Relaxed structures: P21/c LaVO4(011) on I-42d CuInS2(101)

1 cell of LaVO4(011) on 2 of CuInS2(101), with [100] along [11-1]; the film is strained by +3.6% and −1.3% in the plane and −0.8% along its normal. The learned potential PET-MAD placed the film on the substrate, for up to three pairs of terminations. DFT then relaxed up to 6 Å on each side of the interface, with the rest of the substrate held and the rest of the film rigid, and the same atoms of each slab alone.

The interface (20 Cu, 20 In, 16 La, 64 O, 40 S and 16 V atoms), relaxed in r2SCAN+rVV10:
176
Lattice="-2.7485 6.1944 0 -8.2456 -6.1944 0 0 0 60.48" pbc="T T F"
S -6.781 -4.136 7.819
S -4.032 2.058 7.819
Cu -8.252 -5.532 8.456
Cu -5.503 0.663 8.456
Cu -7.936 -2.775 9.107
Cu -5.187 3.42 9.107
S -7.004 -0.626 9.287
S -1.507 -0.626 9.287
In -8.35 1.441 9.867
In -2.853 1.441 9.867
S -9.519 -2.957 10.651
S -4.022 -2.957 10.651
In -5.496 -1.04 11.236
In -2.747 5.154 11.236
S -9.6 0.859 11.975
S -4.103 0.859 11.975
Cu -8.233 -3.565 12.458
Cu -5.484 2.629 12.458
S -7.031 -1.709 13.069
S -4.282 4.486 13.069
Cu -8.246 0.145 13.685
Cu -2.748 0.145 13.685
S -6.871 1.927 14.158
S -1.374 1.927 14.158
In -5.497 -2.343 14.917
In -2.748 3.852 14.917
S -9.46 -0.489 15.532
S -3.963 -0.489 15.532
In -8.246 -4.83 16.148
In -5.497 1.364 16.148
S -6.871 -2.906 16.907
S -4.123 3.289 16.907
Cu -8.246 -1.123 17.38
Cu -2.748 -1.123 17.38
S -7.031 0.73 17.995
S -1.534 0.73 17.995
Cu -5.497 -3.61 18.611
Cu -2.748 2.584 18.611
S -9.62 -1.828 19.084
S -4.123 -1.828 19.084
In -8.246 -6.098 19.843
In -5.497 0.097 19.843
S -6.712 -4.244 20.459
S -3.963 1.95 20.459
In -8.246 -2.391 21.075
In -5.497 3.803 21.075
S -6.871 -0.467 21.833
S -1.374 -0.467 21.833
Cu -8.246 1.316 22.306
Cu -2.748 1.316 22.306
S -4.282 -3.025 22.922
S -1.534 3.17 22.922
Cu -5.497 -1.171 23.538
Cu -2.748 5.023 23.538
S -9.62 0.611 24.01
S -4.123 0.611 24.01
In -8.246 -3.659 24.769
In -5.497 2.536 24.769
S -6.712 -1.805 25.385
S -3.963 4.389 25.385
In -8.246 0.048 26.001
In -2.748 0.048 26.001
S -1.403 1.991 26.744
S -6.816 1.918 26.8
Cu -5.379 -2.433 27.151
Cu -2.85 3.705 27.3
S -9.872 -0.567 27.738
S -4.223 -0.604 27.913
Cu -8.303 -4.922 28.461
Cu -5.554 1.172 28.633
S -6.9 -3.102 28.752
S -4.114 2.915 29.054
In -8.293 -1.204 29.52
In -2.573 -1.201 29.72
S -1.11 0.655 30.379
S -6.931 0.647 30.496
In -5.294 -3.295 30.589
In -2.594 2.43 31.041
S -9.942 -1.543 31.281
S -3.752 -1.866 31.747
O -6.906 -2.694 31.975
O -7.734 -5.189 33.084
V -7.015 -3.688 33.35
La -8.175 -0.468 33.283
O -2.512 2.142 33.322
O -8.18 2.04 33.838
O -5.979 0.373 33.958
O -7.908 -2.735 34.448
O -10.294 -1.343 34.362
O -3.472 -0.731 34.606
V -2.659 3.286 34.62
La -1.238 0.2 34.663
O -4.264 3.689 34.981
V -4.997 -0.274 35.175
La -6.471 2.803 35.348
O -8.033 -0.304 35.687
O -5.567 -1.779 35.807
O -1.943 2.525 35.986
O -7.698 -5.136 36.251
O -4.891 1.049 36.29
La -7.717 -2.63 36.857
V -8.951 0.488 36.855
O -2.034 -0.084 36.954
O -8.092 1.932 37.253
O -5.765 3.486 37.676
O -9.023 -0.794 37.994
La -3.38 1.831 38.051
V -2.18 -1.28 38.155
O -6.253 -1.809 38.652
O -3.449 4.326 38.743
O -9.296 -3.483 38.794
O -5.496 0.975 39.092
O -3.043 -0.433 39.332
O -6.948 -4.695 39.461
La -7.405 2.594 39.583
V -6.106 -0.478 39.742
V -8.411 -4.142 40.107
La -9.863 -1.021 40.262
O -7.569 0.066 40.391
O -3.234 1.998 40.512
O -0.782 0.601 40.753
O -5.22 -1.136 41.056
O -5.571 3.436 41.108
O -8.27 -2.817 41.203
V -4.088 2.832 41.708
La -2.904 -0.287 41.777
O -5.493 -3.811 41.872
O -3.2 4.239 42.157
O -9.263 -0.254 42.606
O -4.221 1.607 42.894
La -6.821 -1.924 42.984
V -8.374 1.154 43.054
O -1.452 0.605 43.568
O -4.495 -1.069 43.71
O -6.894 0.546 43.659
O -8.941 -2.805 44.008
O -6.488 -4.213 44.248
O -4.896 3.914 44.377
La -2.604 5.008 44.499
V -1.305 1.936 44.658
V -3.61 -1.728 45.023
La -5.062 1.393 45.178
O -2.769 2.481 45.307
O -6.679 -1.782 45.428
O -6.976 3.015 45.669
O -8.664 -4.916 45.972
O -9.016 -0.344 46.024
O -3.469 -0.403 46.119
V -7.533 -0.948 46.624
La -6.349 -4.067 46.693
O -3.475 4.779 46.738
O -6.699 0.494 47.077
O -4.367 2.068 47.549
O -7.647 -2.146 47.828
La -1.997 0.456 47.9
V -3.496 3.524 47.895
O -1.975 2.998 48.446
O -4.906 -3.244 48.536
O -7.828 -4.97 48.596
O -4.17 -0.47 48.932
O -4.344 4.341 49.099
La -5.988 1.193 49.428
V -4.739 -1.924 49.643
O -8.206 0.287 49.71
La -8.504 -2.396 50.102
V -9.826 0.712 50.058
O -6.211 -1.38 50.305
O -1.842 0.632 50.254
O -10.372 -0.817 50.663
O -3.651 -2.587 50.784
O -7.253 -4.181 51.101
O -4.33 1.769 51.128
La -4.206 4.459 51.439
V -2.692 1.362 51.549
O -2.057 2.936 51.842
O -2.485 0.119 52.684

The strained slab of P21/c LaVO4(011) alone (16 La, 64 O and 16 V atoms), relaxed in r2SCAN+rVV10:
96
Lattice="-2.7485 6.1944 0 -8.2456 -6.1944 0 0 0 34.56" pbc="T T F"
O -7.278 -2.351 6.973
O -7.719 -5.153 7.818
V -7.081 -3.584 8.119
La -8.315 -0.495 8.191
O -5.45 -3.997 8.557
O -2.497 1.946 8.57
O -6.114 0.308 8.838
O -2.138 4.789 8.999
O -7.939 -2.847 9.402
O -3.552 -0.85 9.354
La -1.259 0.158 9.552
V -2.68 3.253 9.607
V -5.031 -0.313 10.002
O -4.303 3.662 9.95
La -6.54 2.774 10.244
O -8.163 -0.34 10.546
O -5.598 -1.764 10.727
O -4.872 1.017 11.101
O -1.94 2.76 11.076
O -7.788 -5.211 11.204
La -7.773 -2.666 11.772
O -2.124 -0.094 11.828
V -9.014 0.461 11.763
O -8.149 1.916 12.118
O -5.814 3.474 12.588
O -9.026 -0.793 12.923
La -3.431 1.846 12.943
V -2.235 -1.281 13.05
O -6.301 -1.807 13.553
O -3.498 4.328 13.644
O -9.344 -3.481 13.695
O -5.545 0.977 13.993
O -3.092 -0.431 14.233
O -6.997 -4.693 14.362
La -7.454 2.596 14.484
V -6.155 -0.476 14.643
V -8.46 -4.14 15.008
La -9.912 -1.019 15.163
O -7.618 0.068 15.292
O -3.283 2 15.413
O -0.831 0.603 15.654
O -5.268 -1.134 15.956
O -5.62 3.438 16.009
O -8.318 -2.816 16.104
V -4.136 2.833 16.609
La -2.952 -0.285 16.678
O -5.541 -3.809 16.773
O -3.248 4.241 17.058
O -9.311 -0.252 17.507
O -4.27 1.608 17.794
La -6.87 -1.922 17.885
V -8.423 1.156 17.955
O -1.501 0.607 18.469
O -4.544 -1.067 18.611
O -6.943 0.548 18.56
O -8.99 -2.804 18.909
O -6.537 -4.211 19.149
O -4.944 3.916 19.278
La -2.653 5.01 19.4
V -1.354 1.938 19.559
V -3.659 -1.726 19.924
La -5.111 1.395 20.079
O -2.817 2.483 20.208
O -6.728 -1.78 20.329
O -4.276 -3.177 20.57
O -8.713 -4.914 20.872
O -9.065 -0.342 20.925
O -3.518 -0.401 21.02
V -7.581 -0.947 21.525
La -6.397 -4.065 21.594
O -3.523 4.781 21.639
O -6.747 0.496 21.978
O -4.415 2.07 22.45
O -7.695 -2.144 22.729
La -2.045 0.457 22.801
V -3.544 3.525 22.796
O -2.024 3 23.347
O -4.955 -3.242 23.437
O -7.877 -4.968 23.497
O -4.219 -0.469 23.833
O -4.393 4.343 23.999
La -6.037 1.195 24.328
V -4.787 -1.923 24.544
O -8.255 0.288 24.61
La -8.552 -2.394 25.003
V -9.875 0.714 24.959
O -6.26 -1.378 25.206
O -1.89 0.634 25.155
O -10.421 -0.815 25.564
O -3.7 -2.585 25.685
O -7.302 -4.179 26.002
O -4.378 1.771 26.029
La -4.254 4.461 26.34
V -2.74 1.363 26.45
O -2.106 2.937 26.743
O -2.533 0.121 27.585

The interface (20 Cu, 20 In, 16 La, 64 O, 40 S and 16 V atoms), relaxed in r2SCAN+rVV10:
176
Lattice="-2.7485 6.1944 0 -8.2456 -6.1944 0 0 0 60.48" pbc="T T F"
S -6.893 -0.528 7.784
S -1.396 -0.528 7.784
S -9.383 -2.906 8.985
S -3.886 -2.906 8.985
In -7.856 1.217 9.069
In -2.358 1.217 9.069
In -5.48 -1.175 9.649
In -2.731 5.019 9.649
S -9.729 0.827 10.566
S -4.232 0.827 10.566
Cu -8.348 -3.522 10.924
Cu -5.6 2.673 10.924
S -7.009 -1.733 11.569
S -4.26 4.461 11.569
Cu -8.227 0.115 12.171
Cu -2.73 0.115 12.171
S -6.885 1.922 12.68
S -1.388 1.922 12.68
In -5.497 -2.343 13.428
In -2.748 3.852 13.428
S -9.46 -0.489 14.044
S -3.963 -0.489 14.044
In -8.246 -4.83 14.66
In -5.497 1.364 14.66
S -6.871 -2.906 15.419
S -4.123 3.289 15.419
Cu -8.246 -1.123 15.891
Cu -2.748 -1.123 15.891
S -7.031 0.73 16.507
S -1.534 0.73 16.507
Cu -5.497 -3.61 17.123
Cu -2.748 2.584 17.123
S -9.62 -1.828 17.596
S -4.123 -1.828 17.596
In -8.246 -6.098 18.355
In -5.497 0.097 18.355
S -6.712 -4.244 18.97
S -3.963 1.95 18.97
In -8.246 -2.391 19.586
In -5.497 3.803 19.586
S -6.871 -0.467 20.345
S -1.374 -0.467 20.345
Cu -8.246 1.316 20.818
Cu -2.748 1.316 20.818
S -4.282 -3.025 21.434
S -1.534 3.17 21.434
Cu -5.497 -1.171 22.049
Cu -2.748 5.023 22.049
S -9.62 0.611 22.522
S -4.123 0.611 22.522
In -8.246 -3.659 23.281
In -5.497 2.536 23.281
S -6.712 -1.805 23.897
S -3.963 4.389 23.897
In -8.246 0.048 24.512
In -2.748 0.048 24.512
S -6.871 1.973 25.271
S -1.374 1.973 25.271
Cu -5.497 -2.439 25.744
Cu -2.748 3.755 25.744
S -9.78 -0.586 26.36
S -4.282 -0.586 26.36
Cu -5.477 1.281 26.939
Cu -8.222 -4.914 26.951
S -6.824 -3.167 27.449
S -4.162 3.084 27.461
In -8.199 -1.241 28.173
In -2.842 -1.258 28.279
S -1.37 0.682 28.676
S -6.647 0.623 28.81
In -5.485 -3.774 29.478
In -2.894 2.462 29.515
Cu -8.05 -5.985 30.113
S -9.746 -1.714 30.063
S -4.178 -1.782 30.391
Cu -5.258 0.536 30.573
S -7.059 -4.392 31.242
Cu -8.172 -2.531 31.296
Cu -5.403 3.278 31.541
S -3.776 1.808 31.659
O -6.841 1.103 32.078
O -7.708 -1.536 32.939
La -5.488 -3.104 33.328
V -6.95 -0.02 33.319
O -10.671 -0.556 33.705
O -5.893 3.72 33.721
O -5.389 -0.548 33.862
O -7.545 -3.903 34.342
O -7.882 0.829 34.482
O -3.441 2.755 34.634
La -9.454 -2.373 34.741
V -8.084 -5.486 34.8
V -4.983 3.271 35.105
O -1.447 1.089 35.207
La -3.702 0.256 35.4
O -5.194 -2.875 35.711
O -5.549 1.816 35.828
O -2.156 -1.56 36.177
O -10.071 0.098 36.222
O -7.643 -1.551 36.267
V -6.14 -2.097 36.875
La -7.696 0.957 36.896
O -2.055 3.566 36.999
O -5.314 -0.641 37.295
O -3.003 0.915 37.738
O -6.23 -3.358 38.027
La -3.384 5.476 38.066
V -2.169 2.355 38.196
O -6.24 1.822 38.692
O -8.933 -4.431 38.783
O -9.283 0.148 38.835
O -2.734 -1.589 39.133
O -3.03 3.198 39.373
O -6.935 -1.064 39.502
La -4.643 0.031 39.624
V -6.093 3.153 39.782
V -8.398 -0.511 40.148
La -7.101 -3.584 40.303
O -4.808 -2.497 40.432
O -3.221 5.629 40.553
O -9.014 -1.963 40.794
O -2.809 0.873 41.148
O -5.206 2.495 41.096
O -8.256 0.814 41.243
V -1.326 0.268 41.749
La -2.89 3.344 41.818
O -5.479 -0.18 41.913
O -8.683 -4.519 42.197
O -6.501 -2.817 42.647
O -1.46 -0.957 42.934
La -6.808 1.707 43.025
V -5.612 -1.409 43.094
O -9.684 -1.958 43.608
O -4.132 -2.017 43.699
O -4.482 2.562 43.751
O -8.928 0.826 44.049
O -6.475 -0.582 44.288
O -2.134 1.351 44.418
La -8.088 -3.749 44.539
V -9.538 -0.627 44.698
V -3.597 1.903 45.064
La -2.3 -1.17 45.218
O -2.755 6.112 45.348
O -6.666 1.849 45.468
O -4.214 0.452 45.71
O -8.651 -1.285 46.012
O -6.254 -2.907 46.064
O -3.456 3.228 46.159
V -4.771 -3.512 46.665
La -6.335 -0.436 46.734
O -8.958 -3.978 46.778
O -3.937 -2.069 47.117
O -1.605 -0.495 47.59
V -0.734 0.96 47.936
O -7.633 1.485 47.868
La -1.983 4.087 47.941
O -10.207 0.435 48.487
O -7.815 -1.338 48.637
O -4.893 0.388 48.577
O -4.157 3.16 48.972
O -1.582 1.778 49.139
La -3.226 -1.37 49.468
V -4.726 1.707 49.684
O -5.444 -2.277 49.75
V -7.064 -1.851 50.099
La -8.49 1.235 50.142
O -10.074 -1.932 50.294
O -6.198 2.251 50.345
O -7.61 -3.38 50.704
O -3.638 1.044 50.825
O -7.24 -0.55 51.142
O -1.568 -0.794 51.169
La -1.444 1.895 51.48
V -2.678 4.992 51.59
O -10.289 0.372 51.882
O -2.471 3.75 52.725
